Relaxed point defects in CoCN2 (P63/mmc)

Each is one defect in a periodic cell, named by the atoms that it adds and removes. Nearby atoms may have rearranged, and its site needn't be the most stable one. Unless it was free, the lattice is the bulk crystal's, which may come from another functional.

One interstitial Be atom (BeC18Co18N36, net moment 2 μB), relaxed in r2SCAN with the lattice free:
73
Lattice="-4.7747 -8.2515 -0.0056 -4.7603 8.2433 0.008 -0.019 -21.9996 -9.4178" pbc="T T T"
Co -4.789 -24.772 -9.396
Co -6.375 -22.015 -9.401
Co -3.191 -22.012 -9.395
Co -7.978 -19.281 -9.39
Co -4.779 -19.279 -9.384
Co -1.584 -19.275 -9.371
Co -6.381 -16.508 -9.39
Co -3.186 -16.521 -9.371
Co -4.783 -13.749 -9.376
N -4.779 -22.937 -8.273
N -6.376 -20.175 -8.307
N -3.193 -20.172 -8.283
N -7.948 -17.442 -8.323
N -4.79 -17.434 -8.349
N -1.61 -17.442 -8.268
N -6.362 -14.693 -8.305
N -3.204 -14.687 -8.317
N -4.763 -11.94 -8.198
C -6.347 -20.213 -7.083
C -3.205 -20.181 -7.056
C -7.971 -17.397 -7.096
C -4.802 -17.433 -7.107
C -6.391 -14.706 -7.075
C -3.157 -14.695 -7.092
C -4.779 -22.937 -7.046
C -1.613 -17.425 -7.043
C -4.747 -11.943 -6.973
N -4.815 -17.43 -5.89
N -6.426 -14.72 -5.853
N -3.102 -14.697 -5.868
N -3.225 -9.094 -5.867
N -7.98 -11.955 -5.822
N -1.542 -12.005 -5.85
N -4.731 -11.944 -5.753
N -6.369 -9.156 -5.806
N -4.765 -6.439 -5.805
Co -4.729 -14.148 -4.786
Co -2.811 -10.799 -4.819
Co -3.257 -16.427 -4.699
Co -0.099 -11 -4.698
Co -6.636 -10.86 -4.71
Co -4.794 -8.256 -4.704
Co -1.649 -8.305 -4.695
Co -6.355 -5.527 -4.695
Co -3.181 -5.52 -4.708
Be -4.695 -11.949 -4.106
N -3.287 -12.78 -3.579
N -6.185 -12.738 -3.61
N -4.769 -10.275 -3.599
N -8.051 -10.056 -3.561
N -3.232 -7.328 -3.555
N -4.839 -15.705 -3.523
N -1.534 -10.037 -3.492
N -6.347 -7.336 -3.531
N -4.76 -4.611 -3.529
C -4.775 -10.151 -2.359
C -1.531 -4.558 -2.365
C -6.351 -7.335 -2.307
C -3.214 -7.333 -2.328
C -7.965 -4.585 -2.331
C -4.77 -4.61 -2.306
C -6.339 -1.837 -2.264
C -3.221 -1.826 -2.328
C -4.788 0.855 -2.288
N -4.779 -10.064 -1.151
N -1.62 -4.617 -1.159
N -6.355 -7.336 -1.075
N -3.193 -7.34 -1.099
N -7.919 -4.616 -1.119
N -4.779 -4.61 -1.073
N -3.187 -1.839 -1.104
N -4.76 0.898 -1.061
N -6.356 -1.861 -1.037
